Relaxed crystal structures

Zn3WO6 (P63/mcm), relaxed in r2SCAN:
{"group": "P6_3/mcm", "cell": {"a": 5.1, "c": 9.601}, "sites": [["Zn", "6g", 0.3674, 0, 0.25], ["W", "2b", 0, 0, 0], ["O", "12k", 0.3047, 0, 0.6188]]}

Zn3WO6 (C2/c), relaxed in r2SCAN:
{"group": "C2/c", "cell": {"a": 14.87, "b": 8.806, "c": 10.358, "beta": 93.62}, "sites": [["W", "4b", 0, 0.5, 0.5], ["W", "8f", 0.6603, 0.507, 0.3035], ["Zn", "4e", 0.5, 0.8034, 0.25], ["Zn", "8f", 0.8635, 0.6409, 0.234], ["Zn", "8f", 0.5256, 0.3456, 0.0489], ["Zn", "8f", 0.6674, 0.7331, 0.0601], ["Zn", "8f", 0.7937, 0.6329, 0.5712], ["O", "8f", 0.9243, 0.6561, 0.5641], ["O", "8f", 0.5977, 0.66, 0.1992], ["O", "8f", 0.6099, 0.3439, 0.1977], ["O", "8f", 0.756, 0.473, 0.6753], ["O", "8f", 0.932, 0.4914, 0.3405], ["O", "8f", 0.5693, 0.5071, 0.4192], ["O", "8f", 0.9277, 0.3325, 0.5639], ["O", "8f", 0.7337, 0.6525, 0.3969], ["O", "8f", 0.725, 0.3533, 0.4003]]}

Zn3WO6 (Pna21), relaxed in r2SCAN:
{"group": "Pna2_1", "cell": {"a": 9.97, "b": 8.879, "c": 4.982}, "sites": [["W", "4a", 0.12, 0.2484, 0], ["Zn", "4a", 0.3698, 0.3396, 0.5251], ["Zn", "4a", 0.1203, 0.5112, 0.483], ["Zn", "4a", 0.3586, 0.5263, 0.0185], ["O", "4a", 0.2119, 0.0678, 0.1611], ["O", "4a", -0.0039, 0.2424, 0.268], ["O", "4a", 0.2485, 0.2153, 0.7246], ["O", "4a", 0.0379, 0.4067, 0.8067], ["O", "4a", 0.2318, 0.3853, 0.2063], ["O", "4a", 0.0095, 0.0964, 0.7992]]}

Zn3WO6 (C2), relaxed in r2SCAN:
{"group": "C2", "cell": {"a": 5.333, "b": 8.93, "c": 5.447, "beta": 117}, "sites": [["W", "2a", 0, 0.325, 0], ["Zn", "2a", 0, 0.6695, 0], ["Zn", "4c", 0.1615, 0.0004, 0.359], ["O", "4c", 0.7441, 0.9985, 0.2484], ["O", "4c", 0.2554, 0.1853, 0.225], ["O", "4c", 0.2879, 0.8462, 0.1963]]}

Zn3WO6 (C2), relaxed in r2SCAN:
{"group": "C2", "cell": {"a": 4.823, "b": 71.438, "c": 4.687, "beta": 90.11}, "sites": [["W", "2a", 0, 0.5165, 0], ["W", "2a", 0, 0.045, 0], ["W", "2a", 0, 0.5961, 0], ["W", "2a", 0, 0.126, 0], ["W", "2a", 0, 0.6769, 0], ["W", "2a", 0, 0.2067, 0], ["W", "2b", 0, 0.2475, 0.5], ["Zn", "2b", 0, 0.5561, 0.5], ["Zn", "2b", 0, 0.0852, 0.5], ["Zn", "2b", 0, 0.6368, 0.5], ["Zn", "2b", 0, 0.1661, 0.5], ["Zn", "2b", 0, 0.7186, 0.5], ["Zn", "2a", 0, 0.2801, 0], ["Zn", "2b", 0, 0.7765, 0.5], ["Zn", "2b", 0, 0.3075, 0.5], ["Zn", "2a", 0, 0.8082, 0], ["Zn", "2a", 0, 0.3375, 0], ["Zn", "2b", 0, 0.8372, 0.5], ["Zn", "2b", 0, 0.3669, 0.5], ["Zn", "2a", 0, 0.8669, 0], ["Zn", "2a", 0, 0.3965, 0], ["Zn", "2b", 0, 0.8964, 0.5], ["Zn", "2b", 0, 0.4258, 0.5], ["Zn", "2a", 0, 0.926, 0], ["Zn", "2a", 0, 0.4558, 0], ["Zn", "2b", 0, 0.955, 0.5], ["Zn", "2b", 0, 0.4837, 0.5], ["Zn", "2a", 0, 0.9863, 0], ["O", "4c", 0.6927, -0.0014, 0.2144], ["O", "4c", 0.1973, 0.0224, 0.2164], ["O", "4c", 0.6846, 0.0386, 0.2247], ["O", "4c", 0.154, 0.0607, 0.2524], ["O", "4c", 0.6545, 0.0807, 0.2557], ["O", "4c", 0.1842, 0.1027, 0.2174], ["O", "4c", 0.6842, 0.1194, 0.2175], ["O", "4c", 0.1549, 0.1414, 0.2553], ["O", "4c", 0.6552, 0.1615, 0.2545], ["O", "4c", 0.1852, 0.1836, 0.2192], ["O", "4c", 0.6872, 0.2001, 0.2181], ["O", "4c", 0.1576, 0.2226, 0.2495], ["O", "4c", 0.7057, 0.2406, 0.2917], ["O", "4c", 0.192, 0.2648, 0.2797], ["O", "4c", 0.7382, 0.2931, 0.2531], ["O", "4c", 0.2466, 0.3226, 0.2505], ["O", "4c", 0.7488, 0.3521, 0.2504], ["O", "4c", 0.2494, 0.3816, 0.2499], ["O", "4c", 0.7489, 0.4111, 0.2499], ["O", "4c", 0.2467, 0.4407, 0.249], ["O", "4c", 0.7397, 0.4702, 0.249]]}

Zn3WO6 (P1), relaxed in r2SCAN:
{"group": "P1", "cell": {"a": 32.29, "b": 5.745, "c": 5.047, "alpha": 89.68, "beta": 89.67, "gamma": 84.84}, "sites": [["W", "1a", 0, 0.182, 0.25], ["W", "1a", -0.006, 0.8394, 0.7595], ["W", "1a", 0.1409, 0.135, 0.2323], ["W", "1a", 0.1394, 0.7787, 0.7318], ["W", "1a", 0.2844, 0.0713, 0.2178], ["W", "1a", 0.2823, 0.7156, 0.7163], ["W", "1a", 0.4299, 1.027, 0.1916], ["W", "1a", 0.4239, 0.6822, 0.6949], ["Zn", "1a", 0.0681, 0.6618, 0.2356], ["Zn", "1a", 0.0696, 0.3189, 0.7384], ["Zn", "1a", 0.2117, 0.5994, 0.2227], ["Zn", "1a", 0.2121, 0.249, 0.7271], ["Zn", "1a", 0.3546, 0.5335, 0.2089], ["Zn", "1a", 0.3553, 0.1938, 0.7167], ["Zn", "1a", 0.4862, 0.4843, 0.1721], ["Zn", "1a", 0.5337, 0.5848, 0.6778], ["Zn", "1a", 0.5457, 0.879, 0.1615], ["Zn", "1a", 0.5874, 0.053, 0.6809], ["Zn", "1a", 0.5896, 0.3757, 0.1721], ["Zn", "1a", 0.6362, 0.5316, 0.6782], ["Zn", "1a", 0.6403, 0.8577, 0.1752], ["Zn", "1a", 0.6893, 1.0072, 0.6761], ["Zn", "1a", 0.6891, 0.3374, 0.1752], ["Zn", "1a", 0.7379, 0.4836, 0.6748], ["Zn", "1a", 0.7398, 0.8129, 0.1739], ["Zn", "1a", 0.7905, 0.958, 0.6724], ["Zn", "1a", 0.7899, 0.2891, 0.1743], ["Zn", "1a", 0.8375, 0.4408, 0.6701], ["Zn", "1a", 0.8409, 0.7688, 0.1718], ["Zn", "1a", 0.8905, 0.9158, 0.6531], ["Zn", "1a", 0.8888, 0.2313, 0.1757], ["Zn", "1a", 0.9377, 0.3844, 0.7594], ["O", "1a", 0.0275, 0.8936, 0.4267], ["O", "1a", 0.0293, 0.1204, 0.932], ["O", "1a", 0.968, 0.1295, 0.5765], ["O", "1a", 0.9685, 0.9215, 0.0659], ["O", "1a", 0.0326, 0.3834, 0.3931], ["O", "1a", 0.0333, 0.6244, 0.8859], ["O", "1a", 0.9513, 0.6816, 0.6451], ["O", "1a", 0.9532, 0.3624, 0.1447], ["O", "1a", 0.1711, 0.8343, 0.4155], ["O", "1a", 0.1712, 0.0513, 0.9175], ["O", "1a", 0.109, 0.0797, 0.5473], ["O", "1a", 0.1087, 0.8626, 0.045], ["O", "1a", 0.177, 0.3134, 0.379], ["O", "1a", 0.1769, 0.5674, 0.8773], ["O", "1a", 0.1035, 0.5992, 0.5845], ["O", "1a", 0.1033, 0.3478, 0.0891], ["O", "1a", 0.3144, 0.77, 0.3999], ["O", "1a", 0.3146, 0.9876, -0.0952], ["O", "1a", 0.2523, 1.0142, 0.5338], ["O", "1a", 0.252, 0.7979, 0.0307], ["O", "1a", 0.3197, 0.2517, 0.3679], ["O", "1a", 0.3202, 0.5045, 0.8585], ["O", "1a", 0.2464, 0.5353, 0.5707], ["O", "1a", 0.2464, 0.2816, 0.0727], ["O", "1a", 0.4562, 0.7389, 0.367], ["O", "1a", 0.4547, 0.9488, -0.1167], ["O", "1a", 0.3954, 0.9619, 0.5238], ["O", "1a", 0.3952, 0.7281, 0.0118], ["O", "1a", 0.4673, 0.2051, 0.3145], ["O", "1a", 0.4733, 0.5073, -0.2037], ["O", "1a", 0.3924, 0.4755, 0.5536], ["O", "1a", 0.3882, 0.2292, 0.0618], ["O", "1a", 0.5392, 0.5662, 0.2904], ["O", "1a", 0.5413, 0.8921, 0.7939], ["O", "1a", 0.5891, 0.0517, 0.2897], ["O", "1a", 0.5852, 0.384, 0.783], ["O", "1a", 0.6382, 0.5297, 0.2851], ["O", "1a", 0.6394, 0.859, 0.7846], ["O", "1a", 0.6893, 1.0081, 0.2839], ["O", "1a", 0.6874, 0.3377, 0.7831], ["O", "1a", 0.7391, 0.4836, 0.2824], ["O", "1a", 0.74, 0.8117, 0.7816], ["O", "1a", 0.7892, 0.9605, 0.2814], ["O", "1a", 0.7884, 0.2881, 0.7819], ["O", "1a", 0.8402, 0.4393, 0.2797], ["O", "1a", 0.8417, 0.7641, -0.2203], ["O", "1a", 0.8875, 0.9212, 0.2818], ["O", "1a", 0.8869, 0.2412, -0.2157]]}

Zn3WO6 (Pna21), relaxed in r2SCAN:
{"group": "Pna2_1", "cell": {"a": 5.204, "b": 8.876, "c": 9.593}, "sites": [["W", "4a", 0.6798, 0.0275, 0.795], ["Zn", "4a", 0.192, 0.1479, 0.5728], ["Zn", "4a", 0.193, 0.1483, -0.0022], ["Zn", "4a", 0.8132, 0.1679, 0.3103], ["O", "4a", 0.9618, 0.3455, 0.4202], ["O", "4a", 0.5256, 0.4915, 0.4246], ["O", "4a", 0.6259, 0.9968, 0.2031], ["O", "4a", 0.1625, 0.1474, 0.1971], ["O", "4a", 0.841, 0.16, 0.6794], ["O", "4a", 0.5447, 0.1618, 0.9266]]}

Zn3TeO6 (Pna21), relaxed in r2SCAN:
{"group": "Pna2_1", "cell": {"a": 5.303, "b": 8.922, "c": 9.463}, "sites": [["Te", "4a", 0.6909, 0.0139, 0.795], ["Zn", "4a", 0.1903, 0.1493, 0.5874], ["Zn", "4a", 0.2066, 0.1501, -0.0207], ["Zn", "4a", 0.8051, 0.1655, 0.2972], ["O", "4a", 0.9405, 0.3463, 0.4123], ["O", "4a", 0.5148, 0.4897, 0.4167], ["O", "4a", 0.6202, 1.002, 0.1963], ["O", "4a", 0.1558, 0.1492, 0.1844], ["O", "4a", 0.8389, 0.1587, 0.6713], ["O", "4a", 0.5547, 0.1604, 0.9207]]}

Zn3WO6 (C2/c), relaxed in r2SCAN:
{"group": "C2/c", "cell": {"a": 9.827, "b": 8.937, "c": 5.254, "beta": 97.21}, "sites": [["W", "4e", 0, 0.2751, 0.25], ["Zn", "4e", 0, 0.917, 0.25], ["Zn", "8f", 0.1983, 0.3994, 0.7993], ["O", "8f", 0.1071, 0.1006, 0.1229], ["O", "8f", 0.103, 0.2532, 0.5766], ["O", "8f", 0.1246, 0.4099, 0.1375]]}

Zn3WO6 (Pbca), relaxed in r2SCAN:
{"group": "Pbca", "cell": {"a": 19.432, "b": 8.948, "c": 5.209}, "sites": [["W", "8c", 0.3736, 0.4725, 0.3147], ["Zn", "8c", 0.3754, 0.669, 0.8123], ["Zn", "8c", 0.4739, 0.3524, 0.814], ["Zn", "8c", 0.271, 0.3524, 0.8088], ["O", "8c", 0.571, 0.3533, 0.8437], ["O", "8c", 0.4253, 0.5002, 0.6172], ["O", "8c", 0.4356, 0.3385, 0.1698], ["O", "8c", 0.1798, 0.349, 0.9565], ["O", "8c", 0.3203, 0.4997, 0.0153], ["O", "8c", 0.3119, 0.3389, 0.4628]]}
